Relaxed structures: P63/mmc V2AlC(0001) on Pnma NiSi(111)

11 cells of V2AlC(0001) on 2 of NiSi(111), with [5-4-10] along [10-1]; the film is strained by −0.7% and −3.2% in the plane and +1.1% along its normal. The learned potential PET-MAD placed the film on the substrate, for up to three pairs of terminations. DFT then relaxed up to 6 Å on each side of the interface, with the rest of the substrate held and the rest of the film rigid, and the same atoms of each slab alone.

The strained slab of P63/mmc V2AlC(0001) alone (22 Al, 22 C and 44 V atoms), relaxed in r2SCAN+rVV10:
88
Lattice="4.2806 6.2264 0 -7.9145 6.2264 0 0 0 25.6" pbc="T T F"
V -0.114 0.309 7.257
V -0.386 3.14 7.257
V -2.933 4.272 7.257
V 1.89 4.838 7.257
V -5.481 5.404 7.257
V -0.657 5.97 7.257
V -3.205 7.102 7.257
V 1.619 7.668 7.257
V -5.753 8.234 7.257
V -0.929 8.8 7.257
V -3.476 9.932 7.257
C 0.55 1.802 8.336
C -1.998 2.934 8.336
C -4.545 4.066 8.336
C 0.278 4.632 8.336
C -2.269 5.764 8.336
C 2.554 6.33 8.336
C -4.817 6.896 8.336
C 0.007 7.463 8.336
C -2.541 8.595 8.336
C -5.089 9.727 8.336
C -2.813 11.425 8.336
V -1.06 1.598 9.503
V 1.216 3.296 9.503
V -1.332 4.428 9.503
V -3.879 5.56 9.503
V 0.944 6.126 9.503
V -6.427 6.692 9.503
V -1.603 7.258 9.503
V -4.151 8.39 9.503
V 0.673 8.956 9.503
V -1.875 10.088 9.503
V -4.423 11.22 9.503
Al -0.13 0.27 11.679
Al -0.401 3.1 11.679
Al -2.949 4.232 11.679
Al 1.875 4.798 11.679
Al -5.497 5.364 11.679
Al -0.673 5.93 11.679
Al -3.22 7.062 11.679
Al 1.603 7.628 11.679
Al -5.768 8.194 11.679
Al -0.944 8.761 11.679
Al -3.492 9.893 11.679
V -1.063 1.605 13.842
V 1.214 3.303 13.842
V -1.334 4.435 13.842
V -3.882 5.567 13.842
V 0.942 6.133 13.842
V -6.429 6.699 13.842
V -1.606 7.265 13.842
V -4.153 8.397 13.842
V 0.67 8.963 13.842
V -1.877 10.095 13.842
V -4.425 11.227 13.842
C 0.547 1.797 14.997
C -2.001 2.929 14.997
C -4.549 4.061 14.997
C 0.275 4.627 14.997
C -2.272 5.759 14.997
C 2.551 6.325 14.997
C -4.82 6.891 14.997
C 0.004 7.457 14.997
C -2.544 8.589 14.997
C -5.092 9.722 14.997
C -2.816 11.42 14.997
V -0.119 0.289 16.136
V -0.391 3.12 16.136
V -2.938 4.252 16.136
V 1.885 4.818 16.136
V -5.486 5.384 16.136
V -0.662 5.95 16.136
V -3.21 7.082 16.136
V 1.614 7.648 16.136
V -5.758 8.214 16.136
V -0.934 8.78 16.136
V -3.481 9.912 16.136
Al -1.051 1.619 18.347
Al 1.225 3.317 18.347
Al -1.323 4.449 18.347
Al -3.87 5.581 18.347
Al 0.954 6.147 18.347
Al -6.418 6.713 18.347
Al -1.594 7.279 18.347
Al -4.142 8.411 18.347
Al 0.682 8.977 18.347
Al -1.866 10.109 18.347
Al -4.413 11.241 18.347

The interface (22 Al, 22 C, 40 Ni, 40 Si and 44 V atoms), relaxed in r2SCAN+rVV10:
168
Lattice="4.2806 6.2264 0 -7.9145 6.2264 0 0 0 38.4" pbc="T T F"
Ni -5.175 7.168 7.256
Ni 0.923 7.168 7.256
Si -1.191 1.406 7.546
Si -3.008 7.633 7.546
Si -5.209 5.046 7.732
Si 0.888 5.046 7.732
Si -2.879 4.424 7.875
Ni -7.399 6.068 7.865
Ni -1.302 6.068 7.865
Si -4.696 10.65 7.875
Ni -0.696 3.553 8.127
Ni -2.513 9.779 8.127
Si 1.106 2.139 8.202
Si -0.711 8.365 8.202
Ni -2.784 2.45 9.064
Ni -4.601 8.677 9.064
Ni -3.675 6.186 9.274
Ni 2.422 6.186 9.274
Si -7.558 6.534 10.024
Si -1.461 6.534 10.024
Ni -5.838 5 10.171
Ni 0.259 5 10.171
Si -1.139 3.247 10.383
Si -3.596 4.207 10.387
Si 2.502 4.207 10.387
Si -2.955 9.473 10.383
Ni 1.093 2.459 10.555
Ni -0.724 8.685 10.555
Si -5.112 7.145 10.745
Si 0.985 7.145 10.745
Ni -1.063 1.245 11.498
Ni -2.88 7.471 11.498
Ni -1.905 4.991 11.762
Ni -3.722 11.217 11.762
Si -5.763 5.287 12.469
Si 0.335 5.287 12.469
Ni -4.054 3.76 12.68
Ni 2.044 3.76 12.68
Si 0.635 1.997 12.823
Si -1.182 8.223 12.823
Si -1.805 3 12.883
Si -3.622 9.226 12.883
Ni -5.031 7.463 13.026
Ni 1.067 7.463 13.026
Si -3.322 5.936 13.237
Si 2.776 5.936 13.237
Ni -7.189 6.211 13.926
Ni -1.097 6.23 13.945
Ni -1.918 10.014 14.205
Ni -0.09 3.738 14.258
Si -3.938 4.1 14.983
Si 2.171 4.102 14.963
Ni -2.27 2.537 15.142
Si -0.114 1.679 15.279
Si 0.602 6.971 15.295
Si -5.504 7.058 15.278
Si -1.804 8.021 15.334
Ni -4.028 8.79 15.255
Ni 2.803 6.22 15.555
Ni -3.208 6.272 15.561
Si -1.519 4.707 15.701
Si -3.289 10.981 15.757
Ni 1.487 2.537 16.428
Ni -5.293 5.176 16.447
Ni 0.729 5.072 16.551
Ni -0.079 8.705 16.596
Si -4.04 9.24 17.621
Ni -0.438 1.312 17.702
Ni -2.245 7.85 17.653
Ni -1.579 5.35 17.843
Si -0.118 6.893 17.919
Si -2.436 2.291 18.008
Si -0.298 3.576 18.029
Ni -3.573 4.165 18.04
Si 2.421 5.772 17.982
Si -3.804 6.34 17.985
Si -6.137 7.035 17.967
Ni -3.229 11.35 17.989
Si -1.425 9.922 18.084
Ni 1.89 3.607 18.383
V 0.34 5.483 19.973
V -2.209 6.654 20.046
V -4.768 7.781 19.952
V 0.058 8.401 19.958
V -1.945 3.831 20.058
V -4.525 4.992 20.116
V 2.611 7.245 20.098
V -2.567 9.514 20.093
V 0.592 2.657 20.166
V 2.942 4.457 20.17
V -7.07 6.182 20.155
C 0.973 7.046 21.15
C -3.574 3.656 21.194
C 1.27 4.212 21.233
C -1.273 5.346 21.179
C -3.818 6.478 21.214
C -1.558 8.18 21.151
C -1.85 11.02 21.229
C -1.031 2.527 21.255
C 3.539 5.951 21.305
C -6.351 7.616 21.288
C -4.122 9.302 21.258
V -2.657 2.322 22.345
V -2.884 5.144 22.349
V -0.617 6.854 22.317
V -3.163 7.974 22.337
V -0.902 9.659 22.337
V -0.09 1.211 22.417
V -0.354 4.043 22.367
V 1.892 5.733 22.373
V -5.424 6.289 22.384
V -5.708 9.126 22.379
V -3.428 10.822 22.402
Al 0.579 2.69 24.534
Al -1.969 3.822 24.534
Al 2.855 4.388 24.534
Al -4.516 4.954 24.534
Al 0.307 5.52 24.534
Al -7.064 6.086 24.534
Al -2.24 6.652 24.534
Al 2.583 7.218 24.534
Al -4.788 7.784 24.534
Al 0.036 8.35 24.534
Al -2.512 9.482 24.534
V -0.082 1.195 26.697
V -2.63 2.327 26.697
V -0.354 4.025 26.697
V -2.902 5.157 26.697
V 1.922 5.723 26.697
V -5.449 6.289 26.697
V -0.626 6.855 26.697
V -3.173 7.987 26.697
V -5.721 9.119 26.697
V -0.897 9.685 26.697
V -3.445 10.817 26.697
C -1.021 2.519 27.852
C -3.569 3.651 27.852
C 1.255 4.217 27.852
C -1.292 5.349 27.852
C 3.531 5.915 27.852
C -3.84 6.481 27.852
C 0.984 7.047 27.852
C -6.388 7.613 27.852
C -1.564 8.179 27.852
C -4.112 9.312 27.852
C -1.836 11.009 27.852
V 0.589 2.709 28.991
V -1.958 3.841 28.991
V 2.866 4.407 28.991
V -4.506 4.974 28.991
V 0.318 5.54 28.991
V -7.054 6.106 28.991
V -2.23 6.672 28.991
V 2.594 7.238 28.991
V -4.777 7.804 28.991
V 0.046 8.37 28.991
V -2.501 9.502 28.991
Al -0.071 1.208 31.202
Al -2.619 2.341 31.202
Al -0.342 4.039 31.202
Al -2.89 5.171 31.202
Al 1.934 5.737 31.202
Al -5.438 6.303 31.202
Al -0.614 6.869 31.202
Al -3.162 8.001 31.202
Al -5.709 9.133 31.202
Al -0.886 9.699 31.202
Al -3.433 10.831 31.202

The interface (22 Al, 22 C, 40 Ni, 40 Si and 44 V atoms), relaxed in r2SCAN+rVV10:
168
Lattice="4.2806 6.2264 0 -7.9145 6.2264 0 0 0 38.4" pbc="T T F"
Si -3.016 2.707 7.242
Si -4.833 8.934 7.242
Ni -1.384 1.145 7.434
Si -4.794 5.717 7.411
Si 1.303 5.717 7.411
Si -7.133 6.461 7.422
Si -1.036 6.461 7.422
Ni -3.201 7.371 7.434
Ni -2.573 4.868 7.683
Ni -4.39 11.094 7.683
Si -0.727 3.432 7.813
Si -2.544 9.659 7.813
Ni -4.67 3.71 8.55
Ni 1.428 3.71 8.55
Ni -5.527 7.452 8.87
Ni 0.57 7.452 8.87
Si -1.451 1.576 9.614
Si -3.268 7.802 9.614
Ni -7.674 6.249 9.782
Ni -1.576 6.249 9.782
Si -2.973 4.47 9.929
Si -4.79 10.696 9.929
Si -5.417 5.456 9.965
Si 0.68 5.456 9.965
Ni -0.721 3.718 10.181
Ni -2.538 9.944 10.181
Si 0.983 2.192 10.327
Si -0.834 8.418 10.327
Ni -2.88 2.489 11.1
Ni -4.697 8.715 11.1
Ni -3.729 6.234 11.335
Ni 2.368 6.234 11.335
Si -7.58 6.536 12.062
Si -1.482 6.536 12.062
Ni -5.871 5.009 12.274
Ni 0.227 5.009 12.274
Si -1.182 3.246 12.417
Si -2.999 9.472 12.417
Si -3.622 4.249 12.476
Si 2.475 4.249 12.476
Ni 1.067 2.486 12.619
Ni -0.75 8.712 12.619
Si -5.139 7.185 12.83
Si 0.959 7.185 12.83
Ni -1.069 1.258 13.544
Ni -2.908 7.492 13.538
Ni -1.9 5.005 13.805
Ni -3.707 11.217 13.832
Ni -4.082 3.758 14.636
Si -5.79 5.301 14.621
Si 0.316 5.28 14.596
Ni 2.029 3.757 14.679
Si -1.215 8.204 14.935
Si 0.639 1.942 14.959
Si -1.785 3.015 14.983
Ni -5.05 7.473 15.144
Ni 1.062 7.499 15.082
Si -3.635 9.235 15.068
Si -3.292 6.007 15.274
Si 2.865 6.046 15.314
Ni -1.066 6.221 16.123
Ni -0.076 3.668 16.312
Ni -7.075 6.236 16.276
Ni -1.89 9.909 16.342
Si -3.795 4.123 16.778
Si 2.247 4.268 16.82
Ni -2.161 2.568 17.328
Si 0.62 7.139 17.336
Ni -4.086 8.876 17.456
Ni -3.249 6.19 17.567
Ni 2.777 6.26 17.648
Si -2.028 7.961 17.736
Si -0.096 1.691 17.773
Si -1.63 4.651 17.913
Si -5.518 7.185 17.874
Ni 0.472 5.188 18.143
Si -3.266 11.021 18.071
Ni -5.292 5.036 18.163
Ni 1.469 3.037 18.341
Ni -0.174 8.943 18.263
V -0.869 3.194 19.96
V -3.483 4.333 19.969
V -1.24 6.03 20
V -3.802 7.164 19.977
V 1.091 7.667 19.961
V 3.64 6.537 20.113
V -1.534 8.883 20.115
V -4.105 9.964 20.132
V 1.389 4.859 20.165
V -6.122 5.472 20.213
V -6.291 8.19 20.229
C -2.545 2.979 21.08
C -2.834 5.817 21.128
C -0.542 7.527 21.133
C -0.024 1.836 21.244
C -5.098 4.124 21.212
C -0.285 4.688 21.172
C 2.005 6.384 21.214
C -3.129 8.636 21.224
C 2.255 3.511 21.322
C -5.35 6.91 21.32
C -3.418 11.441 21.33
V -1.65 1.671 22.325
V -1.901 4.465 22.286
V 0.366 6.191 22.332
V -2.158 7.289 22.316
V 0.135 8.997 22.3
V 0.614 3.351 22.38
V 2.906 5.053 22.424
V -4.399 5.586 22.36
V -7.007 6.737 22.438
V -4.699 8.423 22.418
V -2.435 10.113 22.402
Al -0.968 3.136 24.536
Al -3.515 4.269 24.536
Al 1.308 4.835 24.536
Al -6.063 5.401 24.536
Al -1.239 5.967 24.536
Al 3.584 6.533 24.536
Al -3.787 7.099 24.536
Al 1.037 7.665 24.536
Al -6.335 8.231 24.536
Al -1.511 8.797 24.536
Al -4.059 9.929 24.536
V -1.629 1.641 26.699
V 0.647 3.339 26.699
V -1.901 4.471 26.699
V 2.923 5.037 26.699
V -4.448 5.603 26.699
V 0.375 6.17 26.699
V -6.996 6.736 26.699
V -2.172 7.301 26.699
V -4.72 8.434 26.699
V 0.104 9 26.699
V -2.444 10.132 26.699
C -0.02 1.833 27.854
C -2.568 2.965 27.854
C 2.256 3.531 27.854
C -5.115 4.098 27.854
C -0.291 4.663 27.854
C -2.839 5.796 27.854
C 1.985 6.362 27.854
C -5.387 6.928 27.854
C -0.563 7.494 27.854
C -3.111 8.626 27.854
C -3.382 11.456 27.854
V -0.957 3.156 28.993
V -3.505 4.288 28.993
V 1.319 4.854 28.993
V -6.053 5.42 28.993
V -1.229 5.986 28.993
V 3.595 6.552 28.993
V -3.776 7.118 28.993
V 1.047 7.684 28.993
V -6.324 8.25 28.993
V -1.5 8.816 28.993
V -4.048 9.948 28.993
Al -1.618 1.655 31.204
Al 0.659 3.353 31.204
Al -1.889 4.485 31.204
Al 2.935 5.051 31.204
Al -4.437 5.617 31.204
Al 0.387 6.183 31.204
Al -6.984 6.749 31.204
Al -2.161 7.315 31.204
Al -4.708 8.447 31.204
Al 0.115 9.013 31.204
Al -2.432 10.145 31.204
